Relaxed structures from a DFT study of O2 adsorbed on bare Ru(0001)

They can include metastable forms and reference structures, such as a clean host or a free molecule. Learned potentials proposed many of the starting structures, and made any amorphous part.

A slab (O2Ru64), relaxed in r2SCAN+rVV10 with the first 32 atoms held:
66
Lattice="10.788 0 0 -5.394 9.3427 0 0 0 23" pbc="T T F"
Ru 0 1.557 5
Ru 2.697 1.557 5
Ru 5.394 1.557 5
Ru 8.091 1.557 5
Ru -1.349 3.893 5
Ru 1.349 3.893 5
Ru 4.045 3.893 5
Ru 6.743 3.893 5
Ru -2.697 6.229 5
Ru 0 6.229 5
Ru 2.697 6.229 5
Ru 5.394 6.229 5
Ru -4.045 8.564 5
Ru -1.349 8.564 5
Ru 1.349 8.564 5
Ru 4.045 8.564 5
Ru 1.349 0.779 7.126
Ru 4.045 0.779 7.126
Ru 6.743 0.779 7.126
Ru 9.44 0.779 7.126
Ru 0 3.114 7.126
Ru 2.697 3.114 7.126
Ru 5.394 3.114 7.126
Ru 8.091 3.114 7.126
Ru -1.349 5.45 7.126
Ru 1.349 5.45 7.126
Ru 4.045 5.45 7.126
Ru 6.743 5.45 7.126
Ru -2.697 7.786 7.126
Ru 0 7.786 7.126
Ru 2.697 7.786 7.126
Ru 5.394 7.786 7.126
Ru 0.018 1.551 9.245
Ru 2.697 1.556 9.241
Ru 5.409 1.553 9.248
Ru -1.342 3.886 9.245
Ru 1.358 3.89 9.242
Ru 4.056 3.885 9.245
Ru 6.751 3.88 9.249
Ru 0.007 6.223 9.246
Ru 2.705 6.224 9.246
Ru -4.039 8.563 9.221
Ru -1.343 8.554 9.247
Ru 4.054 8.551 9.245
Ru 8.092 1.552 9.252
Ru -2.683 6.227 9.253
Ru 5.394 6.228 9.253
Ru 1.358 8.556 9.251
Ru 4.082 0.797 11.287
Ru 6.742 0.762 11.299
Ru 9.416 0.796 11.287
Ru -0.002 3.128 11.29
Ru 2.706 3.125 11.29
Ru 5.396 3.104 11.294
Ru 8.1 3.105 11.294
Ru -1.335 5.439 11.296
Ru 4.039 5.439 11.295
Ru 6.744 5.4 11.284
Ru 1.351 5.452 11.297
Ru -2.706 7.756 11.346
Ru -0.011 7.776 11.294
Ru 2.713 7.778 11.294
Ru 5.402 7.75 11.349
Ru 1.356 0.804 11.354
O -4.039 7.982 12.937
O 1.329 0.09 13.164

A slab (O2Ru64), relaxed in r2SCAN+rVV10 with the first 32 atoms held:
66
Lattice="10.788 0 0 -5.394 9.3427 0 0 0 23" pbc="T T F"
Ru 0 1.557 5
Ru 2.697 1.557 5
Ru 5.394 1.557 5
Ru 8.091 1.557 5
Ru -1.349 3.893 5
Ru 1.349 3.893 5
Ru 4.045 3.893 5
Ru 6.743 3.893 5
Ru -2.697 6.229 5
Ru 0 6.229 5
Ru 2.697 6.229 5
Ru 5.394 6.229 5
Ru -4.045 8.564 5
Ru -1.349 8.564 5
Ru 1.349 8.564 5
Ru 4.045 8.564 5
Ru 1.349 0.779 7.126
Ru 4.045 0.779 7.126
Ru 6.743 0.779 7.126
Ru 9.44 0.779 7.126
Ru 0 3.114 7.126
Ru 2.697 3.114 7.126
Ru 5.394 3.114 7.126
Ru 8.091 3.114 7.126
Ru -1.349 5.45 7.126
Ru 1.349 5.45 7.126
Ru 4.045 5.45 7.126
Ru 6.743 5.45 7.126
Ru -2.697 7.786 7.126
Ru 0 7.786 7.126
Ru 2.697 7.786 7.126
Ru 5.394 7.786 7.126
Ru 0.003 1.543 9.225
Ru 8.104 1.543 9.221
Ru 4.052 3.903 9.249
Ru -2.69 6.222 9.245
Ru 0.006 6.225 9.245
Ru 2.703 6.219 9.245
Ru 5.404 6.219 9.246
Ru -1.341 8.56 9.24
Ru 2.697 1.55 9.26
Ru 5.411 1.546 9.258
Ru -1.341 3.888 9.273
Ru 1.355 3.893 9.255
Ru 6.75 3.895 9.255
Ru -4.035 8.569 9.259
Ru 1.349 8.571 9.256
Ru 4.049 8.579 9.266
Ru 4.049 0.773 11.294
Ru 2.744 3.14 11.286
Ru 5.356 3.134 11.284
Ru -1.344 5.413 11.303
Ru 1.337 5.445 11.297
Ru 6.76 5.447 11.297
Ru 4.05 5.471 11.293
Ru -2.701 7.805 11.293
Ru 0.015 7.808 11.294
Ru 2.714 7.753 11.288
Ru 5.38 7.751 11.288
Ru 1.425 0.738 11.36
Ru 6.671 0.733 11.362
Ru 9.434 0.734 11.398
Ru 0.035 3.21 11.361
Ru 8.063 3.212 11.36
O 0.099 1.608 12.514
O 7.997 1.613 12.519

A slab (O2Ru64), relaxed in rev-vdW-DF2 with the first 32 atoms held:
66
Lattice="10.8452 0 0 -5.4226 9.3922 0 0 0 23.1219" pbc="T T F"
Ru 0 1.565 5.027
Ru 2.711 1.565 5.027
Ru 5.423 1.565 5.027
Ru 8.134 1.565 5.027
Ru -1.356 3.914 5.027
Ru 1.356 3.914 5.027
Ru 4.066 3.914 5.027
Ru 6.779 3.914 5.027
Ru -2.711 6.262 5.027
Ru 0 6.262 5.027
Ru 2.711 6.262 5.027
Ru 5.423 6.262 5.027
Ru -4.066 8.609 5.027
Ru -1.356 8.609 5.027
Ru 1.356 8.609 5.027
Ru 4.066 8.609 5.027
Ru 1.356 0.783 7.164
Ru 4.066 0.783 7.164
Ru 6.779 0.783 7.164
Ru 9.49 0.783 7.164
Ru 0 3.131 7.164
Ru 2.711 3.131 7.164
Ru 5.423 3.131 7.164
Ru 8.134 3.131 7.164
Ru -1.356 5.479 7.164
Ru 1.356 5.479 7.164
Ru 4.066 5.479 7.164
Ru 6.779 5.479 7.164
Ru -2.711 7.827 7.164
Ru 0 7.827 7.164
Ru 2.711 7.827 7.164
Ru 5.423 7.827 7.164
Ru -0.002 1.56 9.282
Ru 2.716 1.556 9.296
Ru 5.434 1.567 9.281
Ru 8.142 1.561 9.299
Ru -1.349 3.912 9.3
Ru 1.362 3.904 9.291
Ru 4.083 3.905 9.299
Ru 6.783 3.904 9.28
Ru -2.707 6.256 9.289
Ru -0.002 6.263 9.296
Ru 2.722 6.262 9.291
Ru 5.433 6.262 9.296
Ru -4.062 8.607 9.299
Ru -1.349 8.608 9.288
Ru 1.361 8.605 9.299
Ru 4.072 8.615 9.282
Ru 6.763 0.786 11.348
Ru 9.512 0.77 11.346
Ru 0.012 3.117 11.348
Ru 5.425 3.134 11.349
Ru 8.125 3.143 11.348
Ru 1.355 5.479 11.349
Ru 2.731 7.824 11.349
Ru 4.048 0.743 11.407
Ru 1.383 0.832 11.439
Ru 2.712 3.178 11.354
Ru -1.318 5.468 11.357
Ru 4.027 5.456 11.354
Ru 6.801 5.511 11.41
Ru 0.029 7.801 11.356
Ru 5.393 7.78 11.439
Ru -2.715 7.835 11.537
O 2.718 0.101 12.764
O 6.697 6.991 12.759

A slab (O2Ru64), relaxed in vdW-DF2 with the first 32 atoms held:
66
Lattice="11.1785 0 0 -5.5893 9.6809 0 0 0 23.8326" pbc="T T F"
Ru 0 1.613 5.181
Ru 2.795 1.613 5.181
Ru 5.589 1.613 5.181
Ru 8.384 1.613 5.181
Ru -1.398 4.034 5.181
Ru 1.398 4.034 5.181
Ru 4.191 4.034 5.181
Ru 6.987 4.034 5.181
Ru -2.795 6.455 5.181
Ru 0 6.455 5.181
Ru 2.795 6.455 5.181
Ru 5.589 6.455 5.181
Ru -4.191 8.874 5.181
Ru -1.398 8.874 5.181
Ru 1.398 8.874 5.181
Ru 4.191 8.874 5.181
Ru 1.398 0.807 7.384
Ru 4.191 0.807 7.384
Ru 6.987 0.807 7.384
Ru 9.782 0.807 7.384
Ru 0 3.227 7.384
Ru 2.795 3.227 7.384
Ru 5.589 3.227 7.384
Ru 8.384 3.227 7.384
Ru -1.398 5.647 7.384
Ru 1.398 5.647 7.384
Ru 4.191 5.647 7.384
Ru 6.987 5.647 7.384
Ru -2.795 8.068 7.384
Ru 0 8.068 7.384
Ru 2.795 8.068 7.384
Ru 5.589 8.068 7.384
Ru 2.801 1.606 9.531
Ru 0.013 1.594 9.593
Ru 5.58 1.606 9.6
Ru 8.398 1.611 9.587
Ru -1.41 4.038 9.574
Ru 1.414 4.028 9.587
Ru 4.188 4.029 9.596
Ru 6.996 4.03 9.56
Ru -2.791 6.437 9.58
Ru 0.005 6.456 9.576
Ru 2.803 6.46 9.583
Ru 5.601 6.452 9.583
Ru -4.194 8.885 9.595
Ru -1.387 8.887 9.586
Ru 1.402 8.868 9.581
Ru 4.189 8.876 9.562
Ru 6.963 0.807 11.704
Ru 9.83 0.782 11.702
Ru 8.373 3.242 11.693
Ru -0.059 3.258 11.687
Ru 5.647 3.276 11.69
Ru -1.326 5.628 11.699
Ru 1.407 5.62 11.701
Ru 4.138 5.611 11.707
Ru -0.039 8.088 11.701
Ru 2.817 8.068 11.693
Ru 1.31 0.801 11.779
Ru 4.29 0.75 11.775
Ru 2.797 3.357 11.778
Ru 6.987 5.642 11.798
Ru -2.793 7.971 11.767
Ru 5.604 8.107 11.801
O 2.808 1.641 12.862
O 6.968 7.243 13.106

A slab (O2Ru64), relaxed in RPBE with the first 32 atoms held:
66
Lattice="10.939 0 0 -5.4695 9.4735 0 0 0 23.322" pbc="T T F"
Ru 0 1.579 5.07
Ru 2.735 1.579 5.07
Ru 5.47 1.579 5.07
Ru 8.204 1.579 5.07
Ru -1.368 3.947 5.07
Ru 1.368 3.947 5.07
Ru 4.102 3.947 5.07
Ru 6.837 3.947 5.07
Ru -2.735 6.316 5.07
Ru 0 6.316 5.07
Ru 2.735 6.316 5.07
Ru 5.469 6.316 5.07
Ru -4.102 8.684 5.07
Ru -1.368 8.684 5.07
Ru 1.368 8.684 5.07
Ru 4.102 8.684 5.07
Ru 1.368 0.79 7.226
Ru 4.102 0.79 7.226
Ru 6.837 0.79 7.226
Ru 9.572 0.79 7.226
Ru 0 3.158 7.226
Ru 2.735 3.158 7.226
Ru 5.469 3.158 7.226
Ru 8.204 3.158 7.226
Ru -1.368 5.526 7.226
Ru 1.368 5.526 7.226
Ru 4.102 5.526 7.226
Ru 6.837 5.526 7.226
Ru -2.735 7.895 7.226
Ru 0 7.895 7.226
Ru 2.735 7.895 7.226
Ru 5.47 7.895 7.226
Ru 0.004 1.568 9.379
Ru 2.742 1.572 9.379
Ru 5.469 1.583 9.377
Ru 8.22 1.581 9.378
Ru -1.374 3.947 9.362
Ru 1.375 3.945 9.368
Ru 4.119 3.947 9.365
Ru 6.843 3.934 9.363
Ru -2.725 6.313 9.378
Ru 0.001 6.312 9.38
Ru 2.748 6.312 9.38
Ru 5.473 6.311 9.378
Ru -4.096 8.678 9.362
Ru -1.36 8.686 9.364
Ru 1.375 8.675 9.371
Ru 4.106 8.687 9.365
Ru 4.143 0.758 11.447
Ru 6.838 0.788 11.447
Ru 5.475 3.162 11.441
Ru 8.2 3.161 11.441
Ru -1.32 5.49 11.444
Ru 4.055 5.485 11.449
Ru 0 7.896 11.444
Ru 2.733 7.894 11.444
Ru 9.529 0.756 11.451
Ru 1.375 0.876 11.514
Ru 2.693 3.15 11.516
Ru 0.04 3.153 11.516
Ru 1.371 5.579 11.453
Ru 6.844 5.573 11.521
Ru -2.776 7.872 11.507
Ru 5.512 7.882 11.508
O 1.366 2.385 12.885
O 6.834 7.105 12.875

A slab (O2Ru64), relaxed in rev-vdW-DF2 with the first 32 atoms held:
66
Lattice="10.8452 0 0 -5.4226 9.3922 0 0 0 23.1219" pbc="T T F"
Ru 0 1.565 5.027
Ru 2.711 1.565 5.027
Ru 5.423 1.565 5.027
Ru 8.134 1.565 5.027
Ru -1.356 3.914 5.027
Ru 1.356 3.914 5.027
Ru 4.066 3.914 5.027
Ru 6.779 3.914 5.027
Ru -2.711 6.262 5.027
Ru 0 6.262 5.027
Ru 2.711 6.262 5.027
Ru 5.423 6.262 5.027
Ru -4.066 8.609 5.027
Ru -1.356 8.609 5.027
Ru 1.356 8.609 5.027
Ru 4.066 8.609 5.027
Ru 1.356 0.783 7.164
Ru 4.066 0.783 7.164
Ru 6.779 0.783 7.164
Ru 9.49 0.783 7.164
Ru 0 3.131 7.164
Ru 2.711 3.131 7.164
Ru 5.423 3.131 7.164
Ru 8.134 3.131 7.164
Ru -1.356 5.479 7.164
Ru 1.356 5.479 7.164
Ru 4.066 5.479 7.164
Ru 6.779 5.479 7.164
Ru -2.711 7.827 7.164
Ru 0 7.827 7.164
Ru 2.711 7.827 7.164
Ru 5.423 7.827 7.164
Ru 0.002 1.553 9.274
Ru 2.71 1.558 9.308
Ru 5.438 1.554 9.306
Ru 8.146 1.552 9.271
Ru -1.349 3.909 9.319
Ru 1.36 3.914 9.303
Ru 4.072 3.923 9.295
Ru 6.785 3.916 9.302
Ru -2.705 6.256 9.294
Ru 0.005 6.259 9.294
Ru 2.716 6.254 9.293
Ru 5.432 6.253 9.294
Ru -4.058 8.615 9.307
Ru -1.349 8.606 9.288
Ru 1.356 8.616 9.303
Ru 4.07 8.624 9.314
Ru 2.758 3.157 11.347
Ru 5.382 3.15 11.346
Ru 2.728 7.794 11.35
Ru 5.409 7.792 11.35
Ru 1.43 0.742 11.419
Ru 6.708 0.738 11.422
Ru 4.07 0.778 11.355
Ru 0.035 3.225 11.421
Ru 8.104 3.226 11.42
Ru -1.351 5.444 11.363
Ru 1.343 5.475 11.357
Ru 4.071 5.499 11.353
Ru 6.796 5.477 11.358
Ru -2.715 7.845 11.355
Ru 0.013 7.848 11.355
Ru 9.485 0.74 11.459
O 0.1 1.616 12.584
O 8.038 1.621 12.588

A slab (O2Ru64), relaxed in vdW-DF2 with the first 32 atoms held:
66
Lattice="11.1785 0 0 -5.5893 9.6809 0 0 0 23.8326" pbc="T T F"
Ru 0 1.613 5.181
Ru 2.795 1.613 5.181
Ru 5.589 1.613 5.181
Ru 8.384 1.613 5.181
Ru -1.398 4.034 5.181
Ru 1.398 4.034 5.181
Ru 4.191 4.034 5.181
Ru 6.987 4.034 5.181
Ru -2.795 6.455 5.181
Ru 0 6.455 5.181
Ru 2.795 6.455 5.181
Ru 5.589 6.455 5.181
Ru -4.191 8.874 5.181
Ru -1.398 8.874 5.181
Ru 1.398 8.874 5.181
Ru 4.191 8.874 5.181
Ru 1.398 0.807 7.384
Ru 4.191 0.807 7.384
Ru 6.987 0.807 7.384
Ru 9.782 0.807 7.384
Ru 0 3.227 7.384
Ru 2.795 3.227 7.384
Ru 5.589 3.227 7.384
Ru 8.384 3.227 7.384
Ru -1.398 5.647 7.384
Ru 1.398 5.647 7.384
Ru 4.191 5.647 7.384
Ru 6.987 5.647 7.384
Ru -2.795 8.068 7.384
Ru 0 8.068 7.384
Ru 2.795 8.068 7.384
Ru 5.589 8.068 7.384
Ru 8.396 1.598 9.549
Ru -0.001 1.598 9.552
Ru 2.789 1.606 9.596
Ru 5.606 1.602 9.593
Ru -1.393 4.027 9.613
Ru 1.399 4.035 9.589
Ru 4.195 4.047 9.577
Ru 6.992 4.038 9.587
Ru -2.788 6.449 9.579
Ru 2.798 6.447 9.576
Ru 5.598 6.446 9.578
Ru 0.003 6.452 9.579
Ru -4.182 8.883 9.595
Ru -1.392 8.871 9.572
Ru 1.394 8.885 9.592
Ru 4.193 8.895 9.602
Ru 4.194 0.807 11.702
Ru 2.848 3.26 11.691
Ru 5.538 3.253 11.689
Ru -1.393 5.609 11.715
Ru 1.381 5.644 11.704
Ru 7.007 5.646 11.705
Ru 4.195 5.673 11.699
Ru 2.816 8.032 11.693
Ru 5.567 8.031 11.694
Ru -2.802 8.09 11.703
Ru 0.013 8.093 11.703
Ru 9.775 0.741 11.82
Ru 1.497 0.753 11.778
Ru 6.889 0.751 11.781
Ru 0.039 3.35 11.779
Ru 8.345 3.352 11.779
O 0.114 1.672 12.913
O 8.273 1.678 12.919

A slab (O2Ru64), relaxed in RPBE with the first 32 atoms held:
66
Lattice="10.939 0 0 -5.4695 9.4735 0 0 0 23.322" pbc="T T F"
Ru 0 1.579 5.07
Ru 2.735 1.579 5.07
Ru 5.47 1.579 5.07
Ru 8.204 1.579 5.07
Ru -1.368 3.947 5.07
Ru 1.368 3.947 5.07
Ru 4.102 3.947 5.07
Ru 6.837 3.947 5.07
Ru -2.735 6.316 5.07
Ru 0 6.316 5.07
Ru 2.735 6.316 5.07
Ru 5.469 6.316 5.07
Ru -4.102 8.684 5.07
Ru -1.368 8.684 5.07
Ru 1.368 8.684 5.07
Ru 4.102 8.684 5.07
Ru 1.368 0.79 7.226
Ru 4.102 0.79 7.226
Ru 6.837 0.79 7.226
Ru 9.572 0.79 7.226
Ru 0 3.158 7.226
Ru 2.735 3.158 7.226
Ru 5.469 3.158 7.226
Ru 8.204 3.158 7.226
Ru -1.368 5.526 7.226
Ru 1.368 5.526 7.226
Ru 4.102 5.526 7.226
Ru 6.837 5.526 7.226
Ru -2.735 7.895 7.226
Ru 0 7.895 7.226
Ru 2.735 7.895 7.226
Ru 5.47 7.895 7.226
Ru 8.216 1.565 9.347
Ru 0.001 1.566 9.351
Ru 2.733 1.571 9.39
Ru 5.485 1.567 9.387
Ru -1.361 3.942 9.403
Ru 1.372 3.948 9.384
Ru 4.107 3.958 9.376
Ru 6.843 3.95 9.383
Ru -2.728 6.31 9.375
Ru 0.005 6.313 9.375
Ru 2.74 6.307 9.374
Ru 5.479 6.306 9.375
Ru -4.093 8.69 9.388
Ru -1.361 8.681 9.369
Ru 1.367 8.691 9.385
Ru 4.104 8.701 9.398
Ru 4.105 0.783 11.449
Ru 2.784 3.186 11.44
Ru 5.426 3.18 11.439
Ru 4.105 5.547 11.447
Ru -2.74 7.916 11.448
Ru 0.014 7.92 11.449
Ru 2.752 7.859 11.443
Ru 5.455 7.858 11.443
Ru 6.768 0.747 11.519
Ru 1.438 0.751 11.516
Ru 0.038 3.25 11.519
Ru 8.172 3.25 11.518
Ru -1.364 5.487 11.457
Ru 1.353 5.521 11.451
Ru 6.855 5.523 11.452
Ru 9.567 0.751 11.561
O 0.108 1.631 12.697
O 8.101 1.636 12.701
